Relaxed surfaces of PtSi (Pnma)

Miller indices refer to the conventional cell with roughly a = 5.6 Å, b = 3.6 Å, c = 5.9 Å. A slab's termination, or an adsorbate's site, needn't be the most stable one. Unless it was free, the lattice is the bulk crystal's, which may come from another functional.

A (011) slab (12 Pt and 12 Si atoms), relaxed in r2SCAN with the first 8 atoms held:
24
Lattice="5.6152 0 0 0 6.9601 0 0 0 22.4457" pbc="T T F"
Si 4.617 2.593 10.197
Si 3.805 6.073 10.197
Pt 5.576 0.517 11.049
Pt 2.847 3.998 11.049
Pt 2.769 1.09 11.396
Pt 0.039 4.57 11.396
Si 0.998 2.495 12.249
Si 1.81 5.975 12.249
Si 3.801 0.786 7.209
Si 4.621 4.266 7.209
Pt 5.612 2.196 8.116
Pt 2.81 5.676 8.116
Pt 2.852 2.817 8.299
Pt 5.57 6.297 8.299
Si 1.785 0.766 9.063
Si 1.022 4.247 9.063
Si 4.593 0.841 13.383
Si 3.83 4.321 13.383
Pt 2.763 2.27 14.147
Pt 0.045 5.75 14.147
Pt 0.003 2.891 14.33
Pt 2.805 6.371 14.33
Si 0.994 0.821 15.237
Si 1.814 4.301 15.237

A (011) slab (12 Pt and 12 Si atoms), relaxed in r2SCAN with the first 12 atoms held:
24
Lattice="5.6152 0 0 0 6.9601 0 0 0 22.4457" pbc="T T F"
Si 3.801 0.786 5.959
Si 4.621 4.266 5.959
Pt 5.612 2.196 6.866
Pt 2.81 5.676 6.866
Pt 2.852 2.817 7.049
Pt 5.57 6.297 7.049
Si 1.785 0.766 7.813
Si 1.022 4.247 7.813
Si 4.617 2.593 8.947
Si 3.805 6.073 8.947
Pt 5.576 0.517 9.799
Pt 2.847 3.998 9.799
Pt 2.775 1.085 10.035
Pt 0.032 4.565 10.035
Si 1.072 2.534 10.916
Si 1.736 6.014 10.916
Si 4.608 0.838 12.112
Si 3.815 4.319 12.112
Pt 2.769 2.257 12.843
Pt 0.039 5.737 12.843
Pt 0.017 2.893 12.995
Pt 2.791 6.373 12.995
Si 0.999 0.824 13.937
Si 1.809 4.304 13.937

A (011) slab with H added as an adsorbate (1 H, 24 Pt and 24 Si atoms), relaxed in r2SCAN with the first 24 atoms held:
49
Lattice="5.6152 6.9601 0 -5.6152 6.9601 0 0 0 22.4457" pbc="T T F"
Si -0.994 4.266 5.959
Si -1.814 7.746 5.959
Si 3.801 7.746 5.959
Si -0.994 11.226 5.959
Pt -0.003 2.196 6.866
Pt -2.805 5.676 6.866
Pt 2.81 5.676 6.866
Pt -0.003 9.156 6.866
Pt -0.045 6.297 7.049
Pt -2.763 9.777 7.049
Pt 2.852 9.777 7.049
Pt -0.045 13.258 7.049
Si 1.022 4.247 7.813
Si -3.83 7.727 7.813
Si 1.785 7.727 7.813
Si 1.022 11.207 7.813
Si -0.998 2.593 8.947
Si -1.81 6.073 8.947
Si 3.805 6.073 8.947
Si -0.998 9.553 8.947
Pt -0.039 0.517 9.799
Pt -2.769 3.998 9.799
Pt 2.847 3.998 9.799
Pt -0.039 7.478 9.799
Pt 0.032 4.569 10.031
Pt -2.825 8.046 10.048
Pt 2.77 8.047 10.031
Pt 0.027 11.525 10.032
Si 1.077 2.537 10.892
Si -3.879 6.009 10.91
Si 1.732 6.018 10.917
Si 1.066 9.492 10.92
Si -1.832 4.313 12.099
Si -1.043 7.806 12.111
Si 4.583 7.798 12.125
Si -1.834 11.279 12.117
Pt 0.002 5.745 12.823
Pt 0.023 12.695 12.827
Pt -2.875 9.225 12.904
Pt 2.746 9.211 12.854
Pt 0.002 2.907 12.957
Pt -2.839 6.358 13.01
Pt 2.766 6.378 13.008
Pt -0.015 9.851 12.991
Si 1.777 4.313 13.916
Si -4.63 7.772 13.886
Si 1.787 11.264 13.919
Si 0.968 7.784 13.952
H 0.642 0.831 15.328

A (011) slab with CO added as an adsorbate (1 C, 1 O, 24 Pt and 24 Si atoms), relaxed in r2SCAN with the first 24 atoms held:
50
Lattice="5.6152 6.9601 0 -5.6152 6.9601 0 0 0 22.4457" pbc="T T F"
Si -0.994 4.266 5.959
Si -1.814 7.746 5.959
Si 3.801 7.746 5.959
Si -0.994 11.226 5.959
Pt -0.003 2.196 6.866
Pt -2.805 5.676 6.866
Pt 2.81 5.676 6.866
Pt -0.003 9.156 6.866
Pt -0.045 6.297 7.049
Pt -2.763 9.777 7.049
Pt 2.852 9.777 7.049
Pt -0.045 13.258 7.049
Si 1.022 4.247 7.813
Si -3.83 7.727 7.813
Si 1.785 7.727 7.813
Si 1.022 11.207 7.813
Si -0.998 2.593 8.947
Si -1.81 6.073 8.947
Si 3.805 6.073 8.947
Si -0.998 9.553 8.947
Pt -0.039 0.517 9.799
Pt -2.769 3.998 9.799
Pt 2.847 3.998 9.799
Pt -0.039 7.478 9.799
Pt 0.022 4.568 10.047
Pt -2.833 8.046 10.047
Pt 2.776 8.054 10.013
Pt 0.041 11.532 10.021
Si 1.055 2.522 10.896
Si -3.874 6.012 10.929
Si 1.742 6.023 10.894
Si 1.076 9.497 10.915
Si -1.787 4.309 12.102
Si -0.963 7.792 12.124
Si 4.643 7.767 12.114
Si -1.745 11.267 12.107
Pt -2.82 9.2 12.829
Pt 2.808 9.198 12.821
Pt 0.077 12.677 12.848
Pt 0.047 5.731 12.876
Pt 0.012 2.855 12.997
Pt -2.786 6.357 12.998
Pt 2.81 6.369 12.988
Pt 0.056 9.847 13.006
Si 1.809 4.277 13.757
Si -4.586 7.767 13.932
Si 1.035 7.78 13.94
Si 1.856 11.239 13.975
C 2.19 4.201 15.546
O 2.421 4.155 16.665

A (011) slab with CO added as an adsorbate (1 C, 1 O, 24 Pt and 24 Si atoms), relaxed in r2SCAN with the first 24 atoms held:
50
Lattice="5.6152 6.9601 0 -5.6152 6.9601 0 0 0 22.4457" pbc="T T F"
Si -0.994 4.266 5.959
Si -1.814 7.746 5.959
Si 3.801 7.746 5.959
Si -0.994 11.226 5.959
Pt -0.003 2.196 6.866
Pt -2.805 5.676 6.866
Pt 2.81 5.676 6.866
Pt -0.003 9.156 6.866
Pt -0.045 6.297 7.049
Pt -2.763 9.777 7.049
Pt 2.852 9.777 7.049
Pt -0.045 13.258 7.049
Si 1.022 4.247 7.813
Si -3.83 7.727 7.813
Si 1.785 7.727 7.813
Si 1.022 11.207 7.813
Si -0.998 2.593 8.947
Si -1.81 6.073 8.947
Si 3.805 6.073 8.947
Si -0.998 9.553 8.947
Pt -0.039 0.517 9.799
Pt -2.769 3.998 9.799
Pt 2.847 3.998 9.799
Pt -0.039 7.478 9.799
Pt 0.033 4.581 10.043
Pt -2.838 8.018 10.006
Pt 2.776 8.045 10.025
Pt 0.039 11.548 10.015
Si 1.007 2.506 10.839
Si 1.74 6.029 10.948
Si 1.077 9.503 10.898
Si -3.903 6.028 10.986
Si -1.833 4.398 12.132
Si -0.972 7.783 12.084
Si -1.758 11.349 12.105
Si 4.648 7.797 12.217
Pt -2.796 9.277 12.55
Pt 2.784 9.242 12.823
Pt -0.014 2.929 12.915
Pt 0.05 5.774 12.889
Pt 0.01 12.691 12.863
Pt 0.043 9.848 12.977
Pt -2.876 6.444 13.086
Pt 2.789 6.364 13.064
Si 1.8 4.161 13.934
Si 1.008 7.81 13.929
Si 1.786 11.318 13.894
Si -4.215 8.315 14.204
C 1.911 2.86 15.523
O 2.136 2.961 16.669

A (011) slab (24 Pt and 24 Si atoms), relaxed in r2SCAN with the first 24 atoms held:
48
Lattice="5.6152 6.9601 0 -5.6152 6.9601 0 0 0 22.4457" pbc="T T F"
Si -0.994 4.266 5.959
Si -1.814 7.746 5.959
Si 3.801 7.746 5.959
Si -0.994 11.226 5.959
Pt -0.003 2.196 6.866
Pt -2.805 5.676 6.866
Pt 2.81 5.676 6.866
Pt -0.003 9.156 6.866
Pt -0.045 6.297 7.049
Pt -2.763 9.777 7.049
Pt 2.852 9.777 7.049
Pt -0.045 13.258 7.049
Si 1.022 4.247 7.813
Si -3.83 7.727 7.813
Si 1.785 7.727 7.813
Si 1.022 11.207 7.813
Si -0.998 2.593 8.947
Si -1.81 6.073 8.947
Si 3.805 6.073 8.947
Si -0.998 9.553 8.947
Pt -0.039 0.517 9.799
Pt -2.769 3.998 9.799
Pt 2.847 3.998 9.799
Pt -0.039 7.478 9.799
Pt 0.031 4.565 10.035
Pt -2.839 8.045 10.035
Pt 2.776 8.046 10.035
Pt 0.031 11.525 10.036
Si 1.074 2.534 10.918
Si -3.883 6.014 10.918
Si 1.733 6.014 10.918
Si 1.074 9.494 10.918
Si -1.801 4.319 12.114
Si -1.009 7.799 12.114
Si 4.607 7.799 12.114
Si -1.801 11.28 12.115
Pt 0.039 5.737 12.844
Pt -2.849 9.217 12.844
Pt 2.767 9.217 12.844
Pt 0.04 12.698 12.844
Pt 0.015 2.895 12.993
Pt -2.823 6.375 12.993
Pt 2.792 6.375 12.993
Pt 0.015 9.855 12.993
Si 1.806 4.305 13.939
Si -4.615 7.785 13.939
Si 0.999 7.785 13.938
Si 1.807 11.265 13.939
